Relaxed structures: I4/mmm In(101) on P63/mcm Sc5Si3(10-10)

10 cells of In(101) on 2 of Sc5Si3(10-10), with [10-1] along [0001]; the film is strained by +1.1% and −4.7% in the plane and +3.2% along its normal. The learned potential PET-MAD placed the film on the substrate, for up to three pairs of terminations. DFT then relaxed up to 6 Å on each side of the interface, with the rest of the substrate held and the rest of the film rigid, and the same atoms of each slab alone.

The interface (In50Sc40Si24), relaxed in r2SCAN+rVV10:
114
Lattice="5.8256 0 0 0 15.7646 0 0 0 38.4" pbc="T T F"
Sc 1.459 1.705 6.66
Sc 4.365 6.184 6.656
Sc 1.459 9.587 6.66
Sc 4.365 14.066 6.656
Si 4.372 0.974 6.766
Si 1.449 6.909 6.762
Si 4.372 8.856 6.766
Si 1.449 14.792 6.762
Sc 4.37 2.974 8.379
Sc 1.458 4.911 8.378
Sc 4.37 10.856 8.379
Sc 1.458 12.793 8.378
Sc 0.001 -0.001 8.974
Sc 2.914 0.004 8.97
Sc 0.001 7.881 8.974
Sc 2.914 7.886 8.97
Si 1.457 2.407 9.309
Si 4.37 5.477 9.302
Si 1.457 10.289 9.309
Si 4.37 13.359 9.302
Si 4.371 1.555 10.833
Si 1.461 6.327 10.829
Si 4.371 9.438 10.833
Si 1.461 14.209 10.829
Sc 0.002 3.943 11.22
Sc 2.914 3.94 11.221
Sc 0.002 11.825 11.22
Sc 2.914 11.822 11.221
Sc 1.456 0.952 11.84
Sc 4.369 6.93 11.84
Sc 1.456 8.834 11.84
Sc 4.369 14.813 11.84
Sc 4.369 1.904 13.489
Si 1.456 3.111 13.489
Si 4.369 4.772 13.489
Sc 1.456 5.978 13.489
Sc 4.369 9.786 13.489
Si 1.456 10.993 13.489
Si 4.369 12.654 13.489
Sc 1.456 13.861 13.489
Sc 1.479 0.945 15.144
Sc 4.366 6.936 15.137
Sc 1.454 8.822 15.13
Sc 4.392 14.821 15.14
Sc 0.004 3.922 15.743
Sc 2.916 11.842 15.734
Sc 2.917 3.96 15.765
Sc 0.004 11.802 15.756
Si 4.391 1.561 16.207
Si 1.398 6.318 16.211
Si 4.309 9.443 16.205
Si 1.478 14.201 16.201
Si 1.462 2.402 17.536
Si 4.42 5.489 17.518
Si 1.511 10.273 17.5
Si 4.376 13.358 17.525
Sc 2.97 0.001 18.029
Sc 2.867 7.835 18.027
Sc 5.78 7.93 18.023
Sc 0.058 15.751 18.029
Sc 4.414 3.017 18.633
Sc 1.409 4.87 18.645
Sc 4.322 10.889 18.625
Sc 1.501 12.741 18.616
In 1.169 9.961 20.144
In 1.797 2.065 20.196
In 4.087 5.81 20.174
In 4.7 13.683 20.183
In 4.554 0.875 20.725
In 1.643 14.869 20.717
In 1.3 6.993 20.767
In 4.21 8.781 20.755
In 5.793 3.865 21.45
In 2.912 11.845 21.446
In 4.311 6.91 23.425
In 1.555 2.02 23.535
In 1.371 8.474 23.48
In 4.525 0.677 23.64
In 1.416 5.432 23.625
In 4.256 9.977 23.606
In 4.516 13.338 23.619
In 1.629 14.658 23.628
In 4.067 3.796 23.822
In 1.155 11.524 23.782
In 1.905 0.658 26.455
In 4.818 2.234 26.455
In 1.905 3.81 26.455
In 4.818 5.387 26.455
In 1.905 6.963 26.455
In 4.818 8.54 26.455
In 1.905 10.116 26.455
In 4.818 11.693 26.455
In 1.905 13.269 26.455
In 4.818 14.846 26.455
In 0.015 0.645 29.173
In 2.928 2.222 29.173
In 0.015 3.798 29.173
In 2.928 5.375 29.173
In 0.015 6.951 29.173
In 2.928 8.527 29.173
In 0.015 10.104 29.173
In 2.928 11.681 29.173
In 0.015 13.257 29.173
In 2.928 14.833 29.173
In 3.967 0.644 31.929
In 1.054 2.22 31.929
In 3.967 3.797 31.929
In 1.054 5.373 31.929
In 3.967 6.949 31.929
In 1.054 8.526 31.929
In 3.967 10.102 31.929
In 1.054 11.679 31.929
In 3.967 13.255 31.929
In 1.054 14.832 31.929

The strained slab of I4/mmm In(101) alone (In50), relaxed in r2SCAN+rVV10:
50
Lattice="5.8256 0 0 0 15.7646 0 0 0 24" pbc="T T F"
In 0.292 0.671 6.465
In 3.204 2.243 6.465
In 0.288 3.823 6.469
In 3.202 5.395 6.467
In 0.293 6.975 6.47
In 3.211 8.547 6.468
In 0.3 10.129 6.468
In 3.211 11.7 6.468
In 0.293 13.283 6.466
In 3.204 14.854 6.466
In 4.408 0.639 9.275
In 1.491 2.221 9.277
In 4.399 3.792 9.279
In 1.484 5.375 9.278
In 4.396 6.945 9.279
In 1.486 8.528 9.278
In 4.404 10.098 9.277
In 1.497 11.681 9.279
In 4.414 13.251 9.278
In 1.5 14.834 9.279
In 2.618 0.646 12.003
In 5.531 2.223 12.003
In 2.618 3.799 12.003
In 5.531 5.375 12.003
In 2.618 6.952 12.003
In 5.531 8.528 12.003
In 2.618 10.105 12.003
In 5.531 11.681 12.003
In 2.618 13.258 12.003
In 5.531 14.834 12.003
In 0.728 0.634 14.721
In 3.641 2.21 14.721
In 0.728 3.787 14.721
In 3.641 5.363 14.721
In 0.728 6.94 14.721
In 3.641 8.516 14.721
In 0.728 10.092 14.721
In 3.641 11.669 14.721
In 0.728 13.245 14.721
In 3.641 14.822 14.721
In 4.679 0.632 17.477
In 1.767 2.209 17.477
In 4.679 3.785 17.477
In 1.767 5.362 17.477
In 4.679 6.938 17.477
In 1.767 8.514 17.477
In 4.679 10.091 17.477
In 1.767 11.667 17.477
In 4.679 13.244 17.477
In 1.767 14.82 17.477

The interface (In50Sc40Si24), relaxed in r2SCAN+rVV10:
114
Lattice="5.8256 0 0 0 15.7646 0 0 0 38.4" pbc="T T F"
Sc 4.37 2.879 6.621
Sc 1.456 5.008 6.619
Sc 4.37 10.762 6.621
Sc 1.456 12.89 6.619
Sc 0.004 -0.001 7.166
Sc 2.912 0.002 7.166
Sc 0.004 7.882 7.166
Sc 2.912 7.884 7.166
Si 1.458 2.413 7.318
Si 4.373 5.47 7.31
Si 1.458 10.296 7.318
Si 4.373 13.352 7.31
Si 4.371 1.544 8.968
Si 1.457 6.341 8.965
Si 4.371 9.427 8.968
Si 1.457 14.223 8.965
Sc 0.001 3.943 9.336
Sc 2.913 3.942 9.336
Sc 0.001 11.826 9.336
Sc 2.913 11.825 9.336
Sc 1.455 0.978 9.966
Sc 4.369 6.906 9.965
Sc 1.455 8.86 9.966
Sc 4.369 14.788 9.965
Sc 4.369 1.904 11.615
Si 1.456 3.111 11.615
Si 4.369 4.772 11.615
Sc 1.456 5.978 11.615
Sc 4.369 9.786 11.615
Si 1.456 10.993 11.615
Si 4.369 12.654 11.615
Sc 1.456 13.861 11.615
Sc 1.456 0.952 13.264
Sc 4.369 6.93 13.264
Sc 1.456 8.834 13.264
Sc 4.369 14.813 13.264
Sc 2.911 3.925 13.879
Sc 5.824 3.958 13.879
Sc 0.001 11.826 13.888
Sc 2.914 11.821 13.888
Si 4.394 1.552 14.283
Si 1.481 6.331 14.283
Si 4.376 9.444 14.298
Si 1.463 14.203 14.298
Si 1.431 2.397 15.79
Si 4.344 5.487 15.79
Si 1.454 10.282 15.787
Si 4.366 13.366 15.787
Sc 2.916 0.016 16.118
Sc 0.003 7.868 16.119
Sc 2.929 7.902 16.155
Sc 0.015 15.746 16.155
Sc 4.344 2.986 16.682
Sc 1.431 4.898 16.681
Sc 4.353 10.872 16.739
Sc 1.44 12.776 16.739
Si 4.379 0.928 18.258
Si 1.467 6.955 18.258
Si 4.39 8.812 18.363
Si 1.478 14.837 18.361
Sc 1.489 1.832 18.506
Sc 4.402 6.051 18.506
Sc 1.518 9.645 18.458
Sc 4.43 14.003 18.458
In 4.686 3.23 19.735
In 1.775 4.653 19.732
In 5.2 11.347 19.744
In 2.287 12.302 19.746
In 3.239 0.151 20.665
In 0.32 7.735 20.662
In 3.158 8.986 20.966
In 0.253 14.67 20.963
In 1.05 2.126 21.545
In 3.955 5.765 21.547
In 4.93 10.966 22.714
In 2.019 12.693 22.715
In 4.571 1.179 23.379
In 1.649 6.714 23.379
In 2.476 3.532 23.729
In 5.389 4.355 23.723
In 4.651 8.079 23.737
In 1.745 15.58 23.739
In 1.871 9.876 23.868
In 4.787 13.783 23.866
In 0.209 0.011 26.478
In 3.122 1.588 26.478
In 0.209 3.164 26.478
In 3.122 4.74 26.478
In 0.209 6.317 26.478
In 3.122 7.893 26.478
In 0.209 9.47 26.478
In 3.122 11.046 26.478
In 0.209 12.623 26.478
In 3.122 14.199 26.478
In 4.145 -0.001 29.196
In 1.232 1.575 29.196
In 4.145 3.152 29.196
In 1.232 4.728 29.196
In 4.145 6.305 29.196
In 1.232 7.881 29.196
In 4.145 9.458 29.196
In 1.232 11.034 29.196
In 4.145 12.611 29.196
In 1.232 14.187 29.196
In 5.184 1.574 31.952
In 2.271 3.15 31.952
In 5.184 4.727 31.952
In 2.271 6.303 31.952
In 5.184 7.88 31.952
In 2.271 9.456 31.952
In 5.184 11.033 31.952
In 2.271 12.609 31.952
In 5.184 14.185 31.952
In 2.271 15.762 31.952

The interface (In50Sc40Si24), relaxed in r2SCAN+rVV10:
114
Lattice="5.8256 0 0 0 15.7646 0 0 0 38.4" pbc="T T F"
Si 1.465 2.266 6.569
Si 4.38 5.614 6.571
Si 1.465 10.148 6.569
Si 4.38 13.497 6.571
Sc 0 0.005 7.038
Sc 0 7.887 7.038
Sc 2.912 7.878 7.039
Sc 2.912 15.76 7.039
Sc 4.363 3.013 7.444
Sc 1.447 4.866 7.439
Sc 4.363 10.896 7.444
Sc 1.447 12.748 7.439
Si 4.368 0.89 9.236
Sc 1.455 2.033 9.23
Sc 4.371 5.85 9.231
Si 1.452 6.99 9.236
Si 4.368 8.772 9.236
Sc 1.455 9.915 9.23
Sc 4.371 13.732 9.231
Si 1.452 14.872 9.236
Sc 4.367 2.998 10.889
Sc 1.458 4.886 10.89
Sc 4.367 10.88 10.889
Sc 1.458 12.768 10.89
Sc 0 0 11.493
Sc 2.913 0 11.493
Sc 0 7.882 11.493
Sc 2.913 7.882 11.493
Si 1.456 2.386 11.911
Si 4.369 5.497 11.911
Si 1.456 10.268 11.911
Si 4.369 13.379 11.911
Si 4.369 1.555 13.349
Si 1.456 6.327 13.349
Si 4.369 9.438 13.349
Si 1.456 14.209 13.349
Sc 0.009 3.946 13.745
Sc 2.925 3.953 13.803
Sc 2.909 11.816 13.795
Sc 5.823 11.821 13.78
Sc 1.465 0.947 14.381
Sc 4.38 6.933 14.397
Sc 1.459 8.846 14.399
Sc 4.36 14.805 14.379
Sc 4.407 1.916 15.996
Si 1.428 3.105 16.012
Si 4.471 4.8 16.039
Sc 1.459 5.977 16.029
Sc 1.443 13.848 16.041
Sc 4.377 9.801 16.053
Si 1.42 10.98 16.075
Si 4.37 12.658 16.05
Sc 1.508 0.986 17.709
Sc 4.37 14.822 17.676
Sc 1.471 8.865 17.841
Sc 4.414 6.876 17.868
Sc 2.961 3.931 18.161
Sc 0.066 3.87 18.339
Sc 2.888 11.849 18.319
Sc 5.79 11.901 18.379
Si 4.351 1.61 18.585
Si 1.539 6.249 18.628
Si 4.365 9.491 18.643
Si 1.463 14.24 18.643
In 0.043 0.338 20.449
In 4.003 13.849 20.511
In 2.511 1.914 20.569
In 3.052 7.757 20.588
In 1.447 10.298 20.602
In 4.337 4.882 20.71
In 0.102 7.619 20.682
In 1.41 4.634 21.05
In 4.373 10.936 21.096
In 1.213 13.215 21.216
In 3.125 1.822 23.43
In 0.068 0.075 23.459
In 0.343 6.371 23.524
In 5.77 9.468 23.452
In 2.908 14.537 23.461
In 0.22 3.147 23.564
In 3.306 4.962 23.587
In 3.039 8.075 23.58
In 2.526 11.197 23.576
In 5.381 12.713 23.673
In 5.814 0.099 26.578
In 2.901 1.676 26.578
In 5.814 3.252 26.578
In 2.901 4.829 26.578
In 5.814 6.405 26.578
In 2.901 7.982 26.578
In 5.814 9.558 26.578
In 2.901 11.134 26.578
In 5.814 12.711 26.578
In 2.901 14.287 26.578
In 3.924 0.087 29.296
In 1.011 1.664 29.296
In 3.924 3.24 29.296
In 1.011 4.816 29.296
In 3.924 6.393 29.296
In 1.011 7.969 29.296
In 3.924 9.546 29.296
In 1.011 11.122 29.296
In 3.924 12.699 29.296
In 1.011 14.275 29.296
In 2.05 0.085 32.052
In 4.963 1.662 32.052
In 2.05 3.238 32.052
In 4.963 4.815 32.052
In 2.05 6.391 32.052
In 4.963 7.968 32.052
In 2.05 9.544 32.052
In 4.963 11.121 32.052
In 2.05 12.697 32.052
In 4.963 14.274 32.052
